Relaxed structures: Pbcn FeAl3Si2(001) on Fm-3m MgO(100)

1 cell of FeAl3Si2(001) on 4 of MgO(100), with [010] along [011]; the film is strained by −1.6% and −1.6% in the plane and +0.8% along its normal. The learned potential PET-MAD placed the film on the substrate, for up to three pairs of terminations. DFT then relaxed up to 6 Å on each side of the interface, with the rest of the substrate held and the rest of the film rigid, and the same atoms of each slab alone.

The interface (18 Al, 6 Fe, 36 Mg, 36 O and 12 Si atoms), relaxed in r2SCAN+rVV10:
108
Lattice="5.9181 0 0 0 5.9181 0 0 0 46.08" pbc="T T F"
Mg 2.956 0 7.085
Mg 5.915 0 7.085
O 1.477 1.479 7.069
O 4.436 1.479 7.069
Mg 2.956 2.959 7.085
Mg 5.915 2.959 7.085
O 1.477 4.438 7.069
O 4.436 4.438 7.069
O 2.956 -0.001 9.192
O 5.915 -0.001 9.192
Mg 1.477 1.479 9.173
Mg 4.436 1.479 9.173
O 2.956 2.958 9.192
O 5.915 2.958 9.192
Mg 1.477 4.438 9.173
Mg 4.436 4.438 9.173
Mg 2.957 0 11.268
Mg 5.916 0 11.268
O 1.478 1.479 11.285
O 4.437 1.479 11.285
Mg 2.957 2.959 11.268
Mg 5.916 2.959 11.268
O 1.478 4.438 11.285
O 4.437 4.438 11.285
O 0 0 13.368
O 2.959 0 13.368
Mg 1.48 1.48 13.368
Mg 4.439 1.48 13.368
O 0 2.959 13.368
O 2.959 2.959 13.368
Mg 1.48 4.439 13.368
Mg 4.439 4.439 13.368
Mg 0 0 15.46
Mg 2.959 0 15.46
O 1.48 1.48 15.46
O 4.439 1.48 15.46
Mg 0 2.959 15.46
Mg 2.959 2.959 15.46
O 1.48 4.439 15.46
O 4.439 4.439 15.46
O 0 0 17.552
O 2.959 0 17.552
Mg 1.48 1.48 17.552
Mg 4.439 1.48 17.552
O 0 2.959 17.552
O 2.959 2.959 17.552
Mg 1.48 4.439 17.552
Mg 4.439 4.439 17.552
O 1.48 1.481 19.646
O 4.439 1.478 19.646
Mg 0.002 0.007 19.65
Mg 2.958 0.007 19.658
Mg 2.961 2.952 19.65
Mg 5.917 2.952 19.658
O 1.48 4.438 19.658
O 4.439 4.44 19.658
Mg 1.479 4.437 21.737
Mg 4.438 4.44 21.737
O 0.006 0.031 21.754
O 2.955 0.03 21.767
Mg 1.482 1.488 21.758
Mg 4.441 1.47 21.758
O 2.965 2.928 21.754
O 5.914 2.929 21.767
O 1.474 4.442 23.733
O 4.433 4.435 23.733
Mg 2.976 3.036 23.831
Mg 0.017 5.841 23.831
O 4.462 1.417 24.038
O 1.503 1.542 24.038
Mg 5.894 3.055 23.985
Mg 2.935 5.822 23.984
Al 4.603 1.133 25.979
Al 1.644 1.825 25.979
Si 3.566 3.808 26.464
Si 0.607 5.069 26.464
Fe 5.63 2.998 27.202
Fe 2.671 5.879 27.202
Si 0.647 1.016 28.109
Si 3.606 1.942 28.11
Al 1.783 3.721 28.231
Al 4.742 5.156 28.232
Al 5.508 2.984 29.534
Al 2.549 5.892 29.534
Al 0.398 0.839 30.803
Al 3.362 2.113 30.808
Si 1.547 3.93 30.99
Si 4.499 4.938 30.996
Fe 2.494 0.001 31.898
Fe 5.451 2.96 31.896
Si 4.508 0.971 32.804
Si 1.538 1.975 32.802
Al 3.339 3.773 32.972
Al 0.397 5.101 32.974
Al 2.562 0.024 34.254
Al 5.512 2.942 34.251
Al 4.785 0.756 35.52
Al 1.823 2.21 35.514
Si 3.655 3.991 35.735
Si 0.697 4.886 35.734
Fe 2.704 0.029 36.594
Fe 5.661 2.931 36.593
Si 0.679 0.891 37.384
Si 3.627 2.07 37.385
Al 1.816 3.874 37.805
Al 4.779 5.001 37.801
Al 2.62 0.457 39.074
Al 5.565 2.485 39.074

The strained slab of Pbcn FeAl3Si2(001) alone (18 Al, 6 Fe and 12 Si atoms), relaxed in r2SCAN+rVV10:
36
Lattice="5.9181 0 0 0 5.9181 0 0 0 26.88" pbc="T T F"
Al 4.758 0.917 6.955
Al 1.799 2.041 6.955
Si 3.627 3.861 7.245
Si 0.666 5.015 7.246
Fe 5.651 2.99 8.048
Fe 2.692 5.885 8.048
Si 0.677 0.998 8.925
Si 3.635 1.959 8.926
Al 1.815 3.756 9.096
Al 4.774 5.12 9.098
Al 5.538 2.965 10.373
Al 2.579 5.91 10.373
Al 0.415 0.829 11.639
Al 3.378 2.12 11.644
Si 1.563 3.928 11.825
Si 4.515 4.936 11.831
Fe 2.51 0 12.733
Fe 5.468 2.959 12.731
Si 4.524 0.97 13.639
Si 1.554 1.973 13.637
Al 3.355 3.771 13.807
Al 0.414 5.1 13.809
Al 2.578 0.022 15.089
Al 5.528 2.94 15.086
Al 1.839 2.209 16.348
Al 4.802 0.755 16.355
Si 3.671 3.99 16.57
Si 0.713 4.885 16.569
Fe 2.72 0.028 17.428
Fe 5.677 2.93 17.428
Si 0.695 0.89 18.219
Si 3.644 2.068 18.22
Al 1.833 3.872 18.64
Al 4.796 5 18.636
Al 2.637 0.456 19.909
Al 5.582 2.484 19.908

The interface (18 Al, 6 Fe, 36 Mg, 36 O and 12 Si atoms), relaxed in r2SCAN+rVV10:
108
Lattice="5.9181 0 0 0 5.9181 0 0 0 44.8" pbc="T T F"
Mg 2.956 0 6.619
Mg 5.915 0 6.619
O 1.477 1.479 6.603
O 4.436 1.479 6.603
Mg 2.956 2.959 6.619
Mg 5.915 2.959 6.619
O 1.477 4.438 6.603
O 4.436 4.438 6.603
O 2.956 -0.001 8.726
O 5.915 -0.001 8.726
Mg 1.477 1.479 8.707
Mg 4.436 1.479 8.707
O 2.956 2.958 8.726
O 5.915 2.958 8.726
Mg 1.477 4.438 8.707
Mg 4.436 4.438 8.707
Mg 2.957 0 10.802
Mg 5.916 0 10.802
O 1.478 1.479 10.819
O 4.437 1.479 10.819
Mg 2.957 2.959 10.802
Mg 5.916 2.959 10.802
O 1.478 4.438 10.819
O 4.437 4.438 10.819
O 0 0 12.902
O 2.959 0 12.902
Mg 1.48 1.48 12.902
Mg 4.439 1.48 12.902
O 0 2.959 12.902
O 2.959 2.959 12.902
Mg 1.48 4.439 12.902
Mg 4.439 4.439 12.902
Mg 0 0 14.994
Mg 2.959 0 14.994
O 1.48 1.48 14.994
O 4.439 1.48 14.994
Mg 0 2.959 14.994
Mg 2.959 2.959 14.994
O 1.48 4.439 14.994
O 4.439 4.439 14.994
O 0 0 17.087
O 2.959 0 17.087
Mg 1.48 1.48 17.087
Mg 4.439 1.48 17.087
O 0 2.959 17.087
O 2.959 2.959 17.087
Mg 1.48 4.439 17.087
Mg 4.439 4.439 17.087
Mg -0.001 0 19.184
Mg 2.959 0 19.184
O 1.479 1.48 19.181
O 4.438 1.48 19.185
Mg 0 2.959 19.183
Mg 2.959 2.959 19.183
O 1.479 4.438 19.185
O 4.438 4.438 19.181
O 5.917 0.001 21.284
Mg 1.479 1.486 21.288
Mg 4.437 1.484 21.258
O 2.958 2.96 21.293
O 5.917 2.958 21.293
Mg 1.478 4.434 21.259
Mg 4.438 4.432 21.288
O 2.958 5.917 21.284
O 1.482 1.481 23.278
O 4.441 4.437 23.278
Mg 2.952 0.005 23.401
Mg 5.911 5.913 23.401
Mg 0.005 2.951 23.467
Mg 2.964 2.967 23.467
O 4.43 1.45 23.566
O 1.471 4.468 23.566
Al 4.453 1.388 25.48
Al 1.495 4.53 25.48
Al 0.698 2.338 26.656
Al 3.658 3.581 26.655
Si 2.503 0.533 26.843
Si 5.463 5.386 26.843
Fe 4.506 1.457 27.863
Fe 1.547 4.462 27.863
Si 2.503 2.478 28.659
Si 5.462 3.441 28.66
Al 0.678 0.662 28.843
Al 3.638 5.256 28.842
Al 4.403 1.462 30.182
Al 1.445 4.458 30.18
Al 2.2 2.294 31.48
Al 5.172 3.616 31.488
Si 0.395 0.498 31.659
Si 3.361 5.409 31.653
Fe 4.308 1.48 32.561
Fe 1.348 4.439 32.559
Si 0.404 2.45 33.467
Si 3.353 3.454 33.465
Al 2.212 0.662 33.637
Al 5.154 5.252 33.635
Al 4.379 1.484 34.917
Al 1.408 4.438 34.913
Al 0.664 2.263 36.171
Al 3.619 3.663 36.163
Si 2.473 0.482 36.363
Si 5.431 5.436 36.366
Fe 4.5 1.511 37.256
Fe 1.538 4.41 37.254
Si 2.481 2.412 38.05
Si 5.427 3.513 38.05
Al 0.668 0.593 38.325
Al 3.624 5.327 38.324

The strained slab of Pbcn FeAl3Si2(001) alone (18 Al, 6 Fe and 12 Si atoms), relaxed in r2SCAN+rVV10:
36
Lattice="5.9181 0 0 0 5.9181 0 0 0 26.88" pbc="T T F"
Al 4.463 1.042 6.956
Al 1.505 4.875 6.957
Al 0.675 2.4 8.229
Al 3.635 3.52 8.229
Si 2.467 0.628 8.593
Si 5.427 5.292 8.593
Fe 4.499 1.448 9.452
Fe 1.54 4.472 9.452
Si 2.505 2.509 10.292
Si 5.465 3.411 10.293
Al 0.664 0.69 10.491
Al 3.624 5.23 10.489
Al 4.385 1.463 11.787
Al 1.428 4.457 11.786
Al 2.196 2.294 13.067
Al 5.168 3.616 13.075
Si 0.391 0.498 13.246
Si 3.358 5.409 13.24
Fe 4.304 1.48 14.148
Fe 1.344 4.439 14.145
Si 0.4 2.45 15.054
Si 3.349 3.454 15.052
Al 2.208 0.662 15.224
Al 5.15 5.252 15.222
Al 4.375 1.485 16.504
Al 1.404 4.438 16.5
Al 3.615 3.663 17.75
Al 0.66 2.263 17.758
Si 2.469 0.482 17.95
Si 5.428 5.436 17.953
Fe 4.496 1.511 18.842
Fe 1.535 4.411 18.84
Si 2.477 2.412 19.636
Si 5.423 3.513 19.637
Al 0.665 0.593 19.912
Al 3.62 5.327 19.911

The interface (18 Al, 6 Fe, 36 Mg, 36 O and 12 Si atoms), relaxed in r2SCAN+rVV10:
108
Lattice="5.9181 0 0 0 5.9181 0 0 0 46.08" pbc="T T F"
Mg 2.956 0 6.647
Mg 5.915 0 6.647
O 1.477 1.479 6.631
O 4.436 1.479 6.631
Mg 2.956 2.959 6.647
Mg 5.915 2.959 6.647
O 1.477 4.438 6.631
O 4.436 4.438 6.631
Mg 1.477 1.479 8.736
Mg 4.436 1.479 8.736
Mg 1.477 4.438 8.736
Mg 4.436 4.438 8.736
O 2.956 -0.001 8.754
O 5.915 -0.001 8.754
O 2.956 2.958 8.754
O 5.915 2.958 8.754
Mg 2.957 0 10.83
Mg 5.916 0 10.83
O 1.478 1.479 10.848
O 4.437 1.479 10.848
Mg 2.957 2.959 10.83
Mg 5.916 2.959 10.83
O 1.478 4.438 10.848
O 4.437 4.438 10.848
O 0 0 12.93
O 2.959 0 12.93
Mg 1.48 1.48 12.93
Mg 4.439 1.48 12.93
O 0 2.959 12.93
O 2.959 2.959 12.93
Mg 1.48 4.439 12.93
Mg 4.439 4.439 12.93
Mg 0 0 15.023
Mg 2.959 0 15.023
O 1.48 1.48 15.023
O 4.439 1.48 15.023
Mg 0 2.959 15.023
Mg 2.959 2.959 15.023
O 1.48 4.439 15.023
O 4.439 4.439 15.023
O 0 0 17.115
O 2.959 0 17.115
Mg 1.48 1.48 17.115
Mg 4.439 1.48 17.115
O 0 2.959 17.115
O 2.959 2.959 17.115
Mg 1.48 4.439 17.115
Mg 4.439 4.439 17.115
O 1.48 1.479 19.213
O 4.44 1.479 19.222
Mg 0.002 2.959 19.214
Mg 2.959 2.959 19.215
O 1.48 4.438 19.204
O 4.439 4.438 19.214
Mg 0.001 5.917 19.215
Mg 2.959 5.917 19.215
Mg 1.478 1.482 21.326
Mg 4.442 1.483 21.307
O 0.017 2.974 21.319
O 2.944 2.972 21.32
Mg 1.482 4.435 21.276
Mg 4.44 4.434 21.325
O 0.017 5.901 21.32
O 2.945 5.903 21.319
Mg 3.013 0.05 23.426
Mg 5.868 0.046 23.44
O 1.475 1.479 23.369
O 4.442 1.481 23.365
O 4.443 4.434 23.362
Mg 3.01 2.9 23.46
Mg 5.868 2.917 23.462
O 1.49 4.432 23.68
Al 1.575 4.477 25.518
Al 0.764 0.908 26.66
Al 3.81 5.623 26.654
Si 2.685 2.655 26.892
Si 5.558 3.705 26.901
Fe 4.644 1.754 27.788
Fe 1.683 4.681 27.884
Si 2.635 0.728 28.635
Si 5.606 5.669 28.629
Al 0.821 2.56 28.831
Al 3.754 3.881 28.845
Al 4.539 1.734 30.122
Al 1.571 4.67 30.162
Al 2.354 0.909 31.438
Al 5.3 5.505 31.43
Si 0.544 2.702 31.603
Si 3.495 3.71 31.609
Fe 4.448 1.732 32.509
Fe 1.49 4.691 32.511
Si 0.535 0.747 33.415
Si 3.505 5.662 33.417
Al 2.336 2.545 33.585
Al 5.312 3.873 33.587
Al 4.519 1.729 34.879
Al 1.563 4.708 34.858
Al 3.776 5.458 36.138
Al 0.812 0.931 36.167
Si 2.621 2.732 36.346
Si 5.601 3.7 36.366
Fe 4.645 1.715 37.219
Fe 1.692 4.699 37.159
Si 2.664 0.819 38.047
Si 5.539 5.666 38.089
Al 0.77 2.579 38.374
Al 3.781 3.759 38.361
Al 1.585 4.958 39.599

The strained slab of Pbcn FeAl3Si2(001) alone (18 Al, 6 Fe and 12 Si atoms), relaxed in r2SCAN+rVV10:
36
Lattice="5.9181 0 0 0 5.9181 0 0 0 28" pbc="T T F"
Al 1.584 4.379 6.881
Al 0.767 0.868 8.164
Al 3.794 5.614 8.16
Si 2.651 2.581 8.45
Si 5.525 3.734 8.435
Fe 4.646 1.731 9.287
Fe 1.693 4.672 9.324
Si 5.607 5.657 10.147
Si 2.635 0.709 10.161
Al 0.811 2.536 10.337
Al 3.761 3.863 10.353
Al 4.548 1.71 11.631
Al 1.572 4.652 11.643
Al 2.365 0.885 12.925
Al 5.312 5.481 12.918
Si 0.555 2.678 13.091
Si 3.507 3.686 13.097
Fe 4.46 1.708 13.996
Fe 1.502 4.667 13.999
Si 0.547 0.723 14.903
Si 3.516 5.638 14.905
Al 2.348 2.521 15.073
Al 5.324 3.849 15.075
Al 1.575 4.684 16.346
Al 4.531 1.705 16.367
Al 3.787 5.434 17.626
Al 0.823 0.907 17.655
Si 2.633 2.708 17.834
Si 5.613 3.676 17.854
Fe 1.703 4.675 18.646
Fe 4.656 1.692 18.707
Si 2.675 0.795 19.534
Si 5.551 5.642 19.577
Al 3.793 3.735 19.849
Al 0.782 2.555 19.862
Al 1.597 4.934 21.086
